Relaxed structures from a DFT study of these cases:
- a regular Si-Si bond with added S near the interface of SiO2 on Si(001) (model 2)
- a regular Si-Si bond near the interface of SiO2 on Si(001) (model 2)

They can include metastable forms and reference structures, such as a clean host or a free molecule. Learned potentials proposed many of the starting structures, and made any amorphous part.

A periodic cell (H6O84SSi167, charge +2), relaxed in r2SCAN:
258
Lattice="12.1738 0 0 0 12.1738 0 0.0833 -0.0539 29.9199" pbc="T T T"
H 12.131 8.19 0.062
Si 9.067 6.955 0.21
Si 7.005 10.746 0.545
Si 4.118 5.263 0.677
O 7.854 7.937 0.677
Si 0.946 0.395 0.787
O 8.609 5.58 0.933
H 3.524 1.237 1.148
Si 10.06 3.006 1.074
O 3.905 6.815 1.078
Si 11.169 7.756 1.09
O 2.054 11.42 1.149
Si 4.911 1.766 1.226
Si 0.024 4.093 1.212
Si 10.91 11.637 1.236
Si 7.318 8.848 1.948
O 3.001 9.105 1.907
Si 6.148 0.06 2.218
Si 8.74 4.589 2.228
Si 1.143 2.328 2.277
Si 4.743 3.766 2.376
Si 3.558 7.656 2.431
Si 9.932 1.147 2.469
Si 12.063 6.066 2.46
Si 11.003 9.658 2.461
Si 2.521 10.57 2.463
Si 6.747 4.278 3.538
Si 5.601 8.011 3.528
Si 7.941 0.665 3.629
Si 9.043 9.194 3.62
Si 4.361 11.505 3.627
Si 2.96 3.006 3.678
Si 1.805 6.672 3.707
Si 10.283 5.456 3.818
Si 0.643 10.222 3.831
Si 11.661 1.807 3.86
Si 6.143 6.132 4.907
Si 3.688 1.173 4.985
Si 7.325 2.482 4.988
Si 9.652 7.352 5.04
Si 4.953 9.727 5.033
Si 8.504 11.001 5.014
Si 10.989 3.651 5.149
Si 2.403 4.836 5.06
Si 0.061 12.107 5.128
Si 1.236 8.43 5.171
Si 4.305 5.485 6.319
Si 1.904 0.564 6.423
Si 5.509 1.837 6.354
Si 9.132 3.034 6.422
Si 7.875 6.711 6.409
Si 11.512 7.888 6.431
Si 3.117 9.096 6.415
Si 6.726 10.374 6.415
Si 10.345 11.544 6.4
Si 0.625 4.265 6.492
Si 4.913 3.667 7.722
Si 6.126 0.029 7.753
Si 9.755 1.194 7.764
Si 1.255 2.392 7.782
Si 8.531 4.878 7.759
Si 12.157 6.091 7.819
Si 3.698 7.276 7.764
Si 7.3 8.541 7.774
Si 10.945 9.732 7.775
Si 2.499 10.923 7.784
Si 7.954 0.6 9.139
Si 11.585 1.769 9.139
Si 3.09 3.034 9.099
Si 6.733 4.256 9.13
Si 1.84 6.719 9.131
Si 5.495 7.921 9.147
Si 9.124 9.132 9.136
Si 0.621 10.34 9.108
Si 4.322 11.575 9.122
Si 10.338 5.469 9.163
Si 2.478 4.867 10.441
Si 3.697 1.212 10.48
Si 7.343 2.416 10.497
Si 10.963 3.61 10.474
Si 6.159 6.103 10.486
Si 9.742 7.328 10.5
Si 1.214 8.552 10.504
Si 4.896 9.763 10.503
Si 8.547 10.951 10.518
Si 12.193 12.116 10.534
Si 1.883 0.564 11.847
Si 0.647 4.22 11.772
Si 4.326 5.464 11.783
Si 3.036 9.205 11.836
Si 5.518 1.805 11.852
Si 9.166 3.008 11.881
Si 7.955 6.759 11.9
Si 11.536 7.959 11.877
Si 6.719 10.38 11.875
Si 10.362 11.492 11.934
Si 3.707 7.332 13.04
Si 1.304 2.421 13.137
Si 12.199 6.075 13.078
Si 4.965 3.664 13.17
Si 8.523 4.886 13.202
Si 6.049 -0.017 13.264
Si 9.774 1.168 13.259
Si 7.337 8.602 13.281
Si 2.433 10.957 13.328
Si 10.945 9.686 13.427
Si 1.896 6.665 14.303
Si 10.499 5.183 14.416
Si 11.719 1.71 14.5
Si 3.155 2.994 14.475
Si 5.438 7.984 14.471
Si 7.872 0.638 14.58
Si 6.738 4.318 14.604
Si 4.261 11.534 14.729
Si 0.612 10.353 14.77
Si 9.012 9.316 14.862
Si 2.565 4.906 15.64
Si 6.054 6.214 15.826
Si 1.4 8.371 15.806
Si 7.429 2.497 15.901
Si 11.147 3.483 15.875
Si 3.699 1.28 15.987
Si 12.206 0.092 16.103
Si 4.837 9.619 16.074
Si 8.437 11.188 16.188
S 10.228 6.187 16.439
Si 8.724 7.692 16.627
O 7.351 6.853 16.716
Si 0.814 4.393 17.067
Si 4.067 6.027 17.055
Si 12.115 7.195 17.115
Si 5.583 2.026 17.225
Si 9.385 2.652 17.222
Si 10.12 0.343 17.281
Si 3.265 8.266 17.283
Si 1.876 0.831 17.424
Si 6.651 10.166 17.491
O 0.527 5.873 17.842
O 5.352 3.45 17.974
O 11.48 8.26 18.141
H 2.296 11.832 18.231
O 5.934 0.984 18.418
O 8.905 7.961 18.438
Si 1.59 2.889 18.644
O 9.157 3.42 18.673
Si 4.299 4.423 18.719
O 2.948 8.593 18.859
Si 7.312 8.526 19.115
O 9.976 10.173 19.119
Si 5.96 11.7 19.093
O 3.015 3.524 19.158
Si 10.342 8.642 19.186
Si 10.5 11.694 19.412
O 6.309 7.327 19.538
O 4.494 11.342 19.663
O 12.077 11.725 19.813
O 0.57 2.88 19.899
O 5.019 5.021 20.028
Si 8.928 3.218 20.277
O 7.05 11.687 20.293
H 7.843 9.113 20.358
O 7.939 1.961 20.502
Si 2.878 8.334 20.465
Si 5.425 6.455 20.642
O 10.811 8.232 20.639
O 9.637 -0.003 20.691
O 1.359 7.884 20.822
O 2.315 0.033 20.855
O 4.05 7.283 20.91
O 10.353 2.887 20.955
O 8.248 4.5 21
Si 3.622 11.249 21.026
Si 8.121 0.457 21.064
O 3.162 9.718 21.227
Si 0.733 12.07 21.185
Si 11.919 2.703 21.28
Si 12.091 7.746 21.565
O 11.759 6.186 21.72
O 0.112 1.232 21.831
O 6.351 6.071 21.913
O 0.574 10.852 22.192
O 4.567 11.671 22.247
Si 7.32 4.808 22.321
O 0.147 3.744 22.422
H 7.928 0.354 22.508
O 6.517 3.453 22.727
Si 12.017 5.22 22.985
O 12.033 8.553 22.967
Si 12.13 10.103 23.471
O 8.218 5.222 23.601
O 4.935 1.563 23.736
O 1.134 5.798 23.734
Si 4.567 -0.005 23.791
O 10.663 10.722 23.754
O 10.782 5.314 23.996
Si 6.075 2.646 24.079
O 3.085 11.861 24.367
Si 9.409 4.789 24.626
O 9.543 3.176 24.722
O 0.955 10.309 24.734
O 5.67 11.406 24.672
O 7.32 1.865 24.778
O 8.171 10.644 24.759
O 3.22 5.223 25.023
O 5.596 6.349 24.958
O 6.293 8.88 24.957
Si 9.696 11.089 25.009
O 5.457 3.735 25.084
O 9.645 0.534 25.194
Si 1.639 5.412 25.211
Si 8.815 1.912 25.422
Si 6.702 10.388 25.366
Si 2.323 10.891 25.415
Si 4.728 5.098 25.51
O 0.955 3.988 25.622
Si 6.029 7.599 25.891
O 3.283 9.666 25.851
O 9.197 5.462 26.081
O 1.262 6.639 26.199
O 10.291 10.172 26.196
O 2.89 2.409 26.52
O 7.367 7.247 26.725
O 0.416 1.566 26.826
Si 1.369 2.901 26.765
O 2.025 11.691 26.779
O 4.837 7.902 26.94
O 8.736 2.213 27.004
O 6.67 10.529 26.996
H 3.612 2.619 27.123
O 4.72 5.16 27.124
Si 8.266 6.028 27.281
Si 3.705 8.994 27.276
O 11.991 8.509 27.497
Si 0.856 0.214 27.641
Si 1.068 7.441 27.596
Si 11.085 9.87 27.565
O 7.298 4.809 27.757
O 2.401 8.308 27.938
O 11.934 11.222 27.86
O 5.416 2.916 28.077
O 1.194 3.686 28.151
Si 5.764 4.506 28.156
O 5.497 0.296 28.267
O 4.385 10.074 28.288
Si 5.81 10.867 28.358
O 9.252 0.148 28.492
Si 8.856 1.719 28.526
O 9.142 6.596 28.524
O 0.9 6.277 28.729
O 9.952 9.775 28.744
Si 5.851 1.677 29.042
O 1.3 0.694 29.13
O 7.444 1.833 29.299
Si 1.316 4.794 29.298
O 9.87 2.643 29.385
O 5.496 5.122 29.617
Si 9.365 11.088 29.576
O 2.878 4.756 29.779

A periodic cell (H6O84SSi167, charge +2), relaxed in r2SCAN:
258
Lattice="12.1738 0 0 0 12.1738 0 0.0833 -0.0539 29.9199" pbc="T T T"
H 12.128 8.185 0.054
Si 9.065 6.956 0.202
Si 7.024 10.755 0.526
Si 4.109 5.259 0.661
O 7.848 7.937 0.666
Si 0.934 0.413 0.804
O 8.603 5.58 0.922
H 3.519 1.241 1.122
Si 10.06 3.014 1.08
O 3.87 6.808 1.063
Si 11.161 7.762 1.082
O 2.042 11.43 1.143
Si 4.905 1.768 1.209
Si 0.023 4.105 1.206
Si 10.907 11.65 1.248
Si 7.31 8.854 1.929
O 2.978 9.105 1.894
Si 6.142 0.061 2.2
Si 8.728 4.595 2.222
Si 1.129 2.342 2.286
Si 4.733 3.766 2.364
Si 3.537 7.656 2.414
Si 9.916 1.155 2.473
Si 12.049 6.073 2.455
Si 10.988 9.661 2.456
Si 2.508 10.573 2.452
Si 6.732 4.281 3.528
Si 5.585 8.013 3.508
Si 7.921 0.671 3.623
Si 9.025 9.197 3.612
Si 4.351 11.508 3.609
Si 2.951 3.013 3.671
Si 1.788 6.677 3.7
Si 10.267 5.463 3.812
Si 0.627 10.229 3.822
Si 11.643 1.821 3.863
Si 6.121 6.134 4.892
Si 3.671 1.173 4.971
Si 7.302 2.486 4.982
Si 2.385 4.84 5.05
Si 9.627 7.356 5.032
Si 4.932 9.727 5.016
Si 8.48 11.005 5.004
Si 10.964 3.66 5.149
Si 0.038 12.111 5.12
Si 1.212 8.432 5.16
Si 5.482 1.842 6.344
Si 4.283 5.487 6.306
Si 1.882 0.575 6.408
Si 9.103 3.042 6.419
Si 7.847 6.714 6.399
Si 11.487 7.894 6.42
Si 3.093 9.1 6.396
Si 6.699 10.378 6.403
Si 10.319 11.554 6.389
Si 0.604 4.275 6.48
Si 6.097 0.032 7.744
Si 4.877 3.667 7.716
Si 3.668 7.277 7.745
Si 9.732 1.202 7.758
Si 1.23 2.402 7.769
Si 8.492 4.882 7.757
Si 12.127 6.097 7.807
Si 7.267 8.543 7.762
Si 10.914 9.739 7.759
Si 2.466 10.923 7.762
Si 7.923 0.613 9.126
Si 11.562 1.789 9.129
Si 3.052 3.039 9.098
Si 6.687 4.259 9.126
Si 10.306 5.473 9.148
Si 1.812 6.724 9.112
Si 5.457 7.926 9.132
Si 9.093 9.137 9.117
Si 0.588 10.351 9.087
Si 4.28 11.586 9.1
Si 2.429 4.875 10.436
Si 3.652 1.205 10.474
Si 7.306 2.422 10.494
Si 10.931 3.623 10.473
Si 6.095 6.104 10.479
Si 9.706 7.33 10.479
Si 1.178 8.556 10.474
Si 4.837 9.765 10.48
Si 8.515 10.955 10.497
Si 12.176 12.132 10.513
Si 5.474 1.792 11.834
Si 0.604 4.24 11.783
Si 4.258 5.478 11.791
Si 11.51 7.95 11.843
Si 2.981 9.217 11.823
Si 6.659 10.411 11.828
Si 1.851 0.557 11.862
Si 9.129 3.025 11.876
Si 7.909 6.755 11.862
Si 10.338 11.524 11.889
Si 3.601 7.346 13.047
Si 1.261 2.426 13.13
Si 4.901 3.645 13.136
Si 12.143 6.091 13.107
Si 9.728 1.175 13.241
Si 8.481 4.905 13.197
Si 7.24 8.596 13.199
Si 6.01 -0.018 13.265
Si 10.948 9.708 13.344
Si 2.408 10.942 13.355
Si 1.808 6.706 14.373
Si 5.352 7.986 14.438
Si 11.66 1.737 14.477
Si 3.112 2.985 14.469
Si 6.674 4.294 14.547
Si 10.425 5.252 14.463
Si 7.833 0.645 14.58
Si 8.963 9.431 14.63
Si 0.57 10.338 14.787
Si 4.257 11.497 14.758
Si 2.524 4.903 15.632
Si 5.947 6.17 15.742
Si 7.39 2.519 15.88
Si 11.074 3.504 15.863
Si 1.3 8.375 15.947
Si 3.673 1.265 15.977
Si 12.16 0.107 16.07
Si 4.87 9.569 16.126
Si 8.428 11.173 16.153
Si 8.539 7.822 16.311
S 10.099 6.309 16.464
O 7.311 6.805 16.505
Si 0.761 4.362 17.022
Si 4.036 5.969 17.079
Si 5.574 1.977 17.208
Si 9.347 2.633 17.217
Si 10.101 0.318 17.285
Si 11.988 7.186 17.277
Si 3.256 8.234 17.332
Si 1.842 0.793 17.392
Si 6.793 9.956 17.518
O 0.451 5.804 17.821
O 5.336 3.317 18.1
O 6.049 0.81 18.23
H 2.247 11.776 18.182
O 11.384 8.015 18.494
Si 1.535 2.848 18.585
O 9.15 3.401 18.668
Si 4.269 4.343 18.751
O 2.992 8.541 18.92
Si 6.029 11.595 19.04
O 2.944 3.481 19.131
O 9.987 10.123 19.088
O 8.891 7.814 19.363
Si 7.342 8.386 19.392
Si 10.502 11.63 19.418
O 6.281 7.161 19.526
Si 10.306 8.614 19.527
O 4.536 11.342 19.609
O 0.477 2.85 19.805
O 12.072 11.683 19.853
O 4.911 4.947 20.095
Si 8.917 3.191 20.269
O 7.068 11.667 20.272
O 7.919 1.939 20.474
Si 2.952 8.331 20.538
H 7.204 9.237 20.588
O 9.638 -0.028 20.684
Si 5.404 6.37 20.677
O 2.334 0.012 20.786
Si 8.125 0.441 21.048
O 10.324 2.827 20.967
O 8.262 4.478 20.998
O 4.089 7.263 20.998
O 1.456 7.905 20.966
O 11.008 8.639 20.957
Si 3.669 11.273 20.982
Si 11.906 2.705 21.233
O 3.274 9.735 21.243
Si 0.763 12.07 21.19
O 0.175 1.264 21.811
O 11.725 6.345 21.792
Si 12.21 7.88 21.751
O 6.346 6.004 21.939
O 4.579 11.76 22.207
O 0.142 3.828 22.291
Si 7.357 4.78 22.331
O 0.666 10.908 22.275
H 7.924 0.348 22.493
O 6.587 3.412 22.748
Si 12.025 5.265 22.952
O 0.094 8.599 23.203
O 8.261 5.221 23.598
Si 12.223 10.184 23.572
O 1.169 5.782 23.704
Si 4.603 0.022 23.767
O 4.958 1.59 23.764
O 10.719 10.749 23.778
O 10.827 5.286 24.012
Si 6.119 2.643 24.105
O 3.141 11.9 24.392
Si 9.443 4.78 24.627
O 5.719 11.403 24.603
O 9.56 3.165 24.723
O 7.342 1.84 24.814
O 8.212 10.644 24.752
O 5.612 6.361 24.948
O 6.326 8.885 24.938
O 0.973 10.479 24.868
O 3.251 5.205 25
Si 9.732 11.093 25.02
O 5.521 3.754 25.098
O 9.677 0.534 25.229
Si 1.669 5.401 25.182
Si 6.733 10.396 25.335
Si 8.841 1.908 25.439
Si 4.755 5.104 25.502
Si 2.397 10.972 25.483
O 0.98 3.979 25.596
Si 6.059 7.608 25.874
O 3.327 9.708 25.87
O 9.225 5.45 26.084
O 1.298 6.622 26.183
O 10.312 10.17 26.211
O 2.924 2.459 26.535
O 7.4 7.252 26.702
O 0.458 1.559 26.807
Si 1.388 2.91 26.754
O 4.876 7.916 26.931
O 2.157 11.758 26.871
O 8.762 2.232 27.017
O 6.675 10.551 26.965
O 4.733 5.174 27.118
H 3.631 2.644 27.162
Si 8.288 6.03 27.27
Si 3.741 8.999 27.278
O 12.027 8.503 27.485
Si 1.103 7.434 27.575
Si 11.135 9.872 27.559
Si 0.906 0.232 27.657
O 7.311 4.825 27.761
O 12.008 11.212 27.838
O 2.436 8.298 27.921
O 5.439 2.928 28.076
O 1.159 3.692 28.136
Si 5.776 4.521 28.15
O 5.504 0.304 28.256
O 4.419 10.064 28.309
Si 5.831 10.877 28.34
O 9.283 0.153 28.486
Si 8.873 1.721 28.529
O 9.157 6.603 28.518
O 0.923 6.283 28.721
O 10.01 9.786 28.753
Si 5.865 1.683 29.032
O 1.276 0.742 29.157
O 7.458 1.819 29.301
Si 1.316 4.793 29.283
O 9.878 2.647 29.394
O 5.496 5.133 29.613
Si 9.394 11.092 29.568
O 2.881 4.73 29.756

A periodic cell (H6O84SSi167, charge +1, net moment 1 μB), relaxed in r2SCAN:
258
Lattice="12.1738 0 0 0 12.1738 0 0.0833 -0.0539 29.9199" pbc="T T T"
H 12.131 8.188 0.047
Si 9.072 6.959 0.196
Si 7.032 10.756 0.528
Si 4.116 5.26 0.656
O 7.855 7.942 0.654
Si 0.939 0.416 0.805
O 8.607 5.584 0.915
H 3.525 1.244 1.111
Si 10.064 3.018 1.077
O 3.878 6.81 1.053
Si 11.168 7.763 1.078
O 2.048 11.431 1.135
Si 4.912 1.77 1.206
Si 0.028 4.105 1.202
Si 10.914 11.651 1.247
Si 7.318 8.852 1.928
O 2.988 9.108 1.881
Si 6.146 0.063 2.199
Si 8.735 4.6 2.217
Si 1.135 2.344 2.285
Si 4.74 3.768 2.359
Si 12.056 6.074 2.45
Si 3.545 7.659 2.407
Si 2.515 10.573 2.445
Si 9.92 1.159 2.466
Si 10.996 9.662 2.453
Si 6.74 4.284 3.523
Si 5.591 8.013 3.502
Si 7.928 0.673 3.619
Si 9.033 9.198 3.608
Si 4.354 11.508 3.606
Si 2.958 3.015 3.668
Si 1.797 6.68 3.693
Si 10.273 5.467 3.807
Si 0.636 10.229 3.817
Si 11.645 1.822 3.858
Si 6.129 6.135 4.889
Si 3.677 1.175 4.966
Si 7.31 2.488 4.977
Si 2.392 4.844 5.044
Si 9.637 7.358 5.03
Si 4.94 9.727 5.011
Si 8.488 11.005 5
Si 10.969 3.663 5.144
Si 0.044 12.116 5.111
Si 1.222 8.435 5.156
Si 5.491 1.84 6.339
Si 4.291 5.486 6.303
Si 1.885 0.574 6.401
Si 9.111 3.043 6.415
Si 7.856 6.714 6.395
Si 11.497 7.895 6.416
Si 3.102 9.099 6.393
Si 6.708 10.376 6.399
Si 10.329 11.552 6.384
Si 0.612 4.276 6.475
Si 6.105 0.031 7.736
Si 4.888 3.665 7.71
Si 3.679 7.278 7.742
Si 9.74 1.202 7.751
Si 1.239 2.403 7.763
Si 8.5 4.882 7.755
Si 12.137 6.097 7.803
Si 7.275 8.542 7.759
Si 10.924 9.738 7.756
Si 2.471 10.929 7.751
Si 7.935 0.606 9.118
Si 11.575 1.785 9.123
Si 3.065 3.035 9.093
Si 6.695 4.258 9.125
Si 10.317 5.471 9.146
Si 1.823 6.722 9.11
Si 5.466 7.923 9.13
Si 9.103 9.134 9.114
Si 0.599 10.347 9.084
Si 4.283 11.582 9.087
Si 2.449 4.873 10.43
Si 3.667 1.201 10.468
Si 7.319 2.416 10.484
Si 10.944 3.618 10.467
Si 6.107 6.105 10.48
Si 9.714 7.327 10.476
Si 1.189 8.553 10.475
Si 4.841 9.772 10.463
Si 8.522 10.954 10.49
Si 12.183 12.129 10.507
Si 5.49 1.792 11.831
Si 0.625 4.233 11.771
Si 4.269 5.481 11.798
Si 11.52 7.947 11.841
Si 2.997 9.208 11.822
Si 6.658 10.398 11.809
Si 1.864 0.546 11.855
Si 9.14 3.016 11.868
Si 7.917 6.758 11.863
Si 10.352 11.508 11.886
Si 1.28 2.417 13.118
Si 4.928 3.649 13.136
Si 12.168 6.082 13.087
Si 3.618 7.351 13.067
Si 9.739 1.16 13.231
Si 8.503 4.9 13.184
Si 7.254 8.618 13.181
Si 10.942 9.697 13.345
Si 6.025 12.147 13.25
Si 2.417 10.93 13.355
Si 10.461 5.219 14.431
Si 1.812 6.705 14.381
Si 5.387 7.987 14.442
Si 11.684 1.705 14.461
Si 3.133 2.98 14.456
Si 7.847 0.621 14.574
Si 6.702 4.306 14.55
Si 8.974 9.345 14.642
Si 4.273 11.492 14.75
Si 0.575 10.307 14.783
Si 2.549 4.898 15.62
Si 11.1 3.475 15.826
Si 6.011 6.193 15.762
Si 7.409 2.507 15.861
Si 3.693 1.262 15.969
Si 1.28 8.356 15.98
Si 12.175 0.078 16.054
Si 4.882 9.572 16.128
Si 8.434 11.129 16.137
S 10.133 6.282 16.381
Si 8.61 7.844 16.413
O 7.337 6.833 16.55
Si 0.782 4.332 16.994
Si 4.063 5.978 17.059
Si 5.592 1.996 17.201
Si 9.37 2.618 17.188
Si 10.107 0.3 17.25
Si 11.961 7.131 17.298
Si 3.264 8.232 17.323
Si 1.858 0.769 17.373
Si 6.778 9.976 17.55
O 0.472 5.76 17.814
O 5.361 3.359 18.061
H 2.27 11.757 18.167
O 6.039 0.866 18.27
Si 1.554 2.823 18.558
O 9.174 3.387 18.644
O 11.3 7.853 18.555
Si 4.273 4.353 18.728
O 3.014 8.531 18.92
O 10.085 10.105 19.017
Si 6.022 11.62 19.028
O 2.967 3.456 19.097
Si 7.264 8.427 19.432
Si 10.535 11.623 19.376
O 6.257 7.142 19.515
O 8.823 7.9 19.541
Si 10.283 8.607 19.551
O 4.532 11.369 19.614
O 0.507 2.841 19.792
O 12.097 11.713 19.842
O 4.885 4.938 20.099
Si 8.938 3.185 20.242
O 7.061 11.677 20.27
O 7.951 1.93 20.463
Si 2.963 8.331 20.535
H 7 9.236 20.639
O 9.649 12.107 20.644
Si 5.394 6.36 20.67
O 2.346 0.032 20.807
O 10.345 2.837 20.949
Si 8.148 0.426 21.023
O 8.273 4.468 20.975
O 4.088 7.261 21.02
O 1.465 7.909 20.964
O 11.031 8.689 20.964
Si 3.675 11.279 20.983
Si 11.926 2.716 21.212
O 3.273 9.742 21.236
Si 0.772 12.091 21.188
Si 12.219 7.905 21.745
O 0.184 1.283 21.817
O 11.719 6.373 21.794
O 6.344 5.984 21.929
O 4.587 11.745 22.219
O 0.157 3.853 22.263
Si 7.368 4.77 22.305
O 0.666 10.928 22.274
H 7.972 0.338 22.473
O 6.607 3.398 22.734
Si 12.03 5.28 22.936
O 0.117 8.612 23.206
O 8.271 5.215 23.576
Si 12.23 10.197 23.568
O 1.172 5.79 23.697
Si 4.61 0.023 23.77
O 4.967 1.59 23.758
O 10.723 10.753 23.777
O 10.837 5.282 24.004
Si 6.129 2.643 24.092
O 3.149 11.913 24.402
Si 9.447 4.781 24.611
O 5.722 11.411 24.621
O 9.565 3.167 24.719
O 7.346 1.843 24.817
O 8.217 10.648 24.754
O 5.62 6.365 24.941
O 6.331 8.89 24.938
O 0.975 10.498 24.869
O 3.255 5.216 24.994
Si 9.738 11.097 25.017
O 5.524 3.76 25.076
O 9.683 0.537 25.229
Si 1.672 5.407 25.174
Si 6.74 10.4 25.34
Si 8.847 1.911 25.436
Si 4.761 5.107 25.488
Si 2.4 10.982 25.485
O 0.988 3.983 25.589
Si 6.063 7.611 25.87
O 3.327 9.712 25.869
O 9.223 5.457 26.067
O 1.3 6.626 26.178
O 10.316 10.173 26.209
O 2.931 2.462 26.528
Si 1.396 2.915 26.747
O 7.4 7.254 26.703
O 0.467 1.562 26.801
O 4.875 7.916 26.924
O 2.165 11.761 26.878
O 8.771 2.236 27.014
O 6.686 10.546 26.971
O 4.742 5.17 27.105
H 3.64 2.647 27.154
Si 8.293 6.031 27.262
Si 3.744 9.002 27.275
O 12.032 8.507 27.481
Si 1.106 7.436 27.571
Si 11.139 9.877 27.558
Si 0.911 0.237 27.658
O 7.317 4.823 27.751
O 12.013 11.216 27.834
O 2.439 8.3 27.918
O 5.444 2.926 28.067
O 1.167 3.697 28.128
Si 5.782 4.519 28.141
O 5.513 0.303 28.252
O 4.426 10.064 28.306
Si 5.841 10.876 28.344
O 9.289 0.157 28.484
Si 8.88 1.725 28.527
O 9.164 6.601 28.509
O 0.927 6.284 28.715
O 10.015 9.79 28.749
Si 5.871 1.683 29.03
O 1.277 0.75 29.156
O 7.464 1.824 29.295
Si 1.321 4.794 29.281
O 9.884 2.654 29.388
O 5.501 5.134 29.601
Si 9.4 11.097 29.569
O 2.888 4.734 29.747
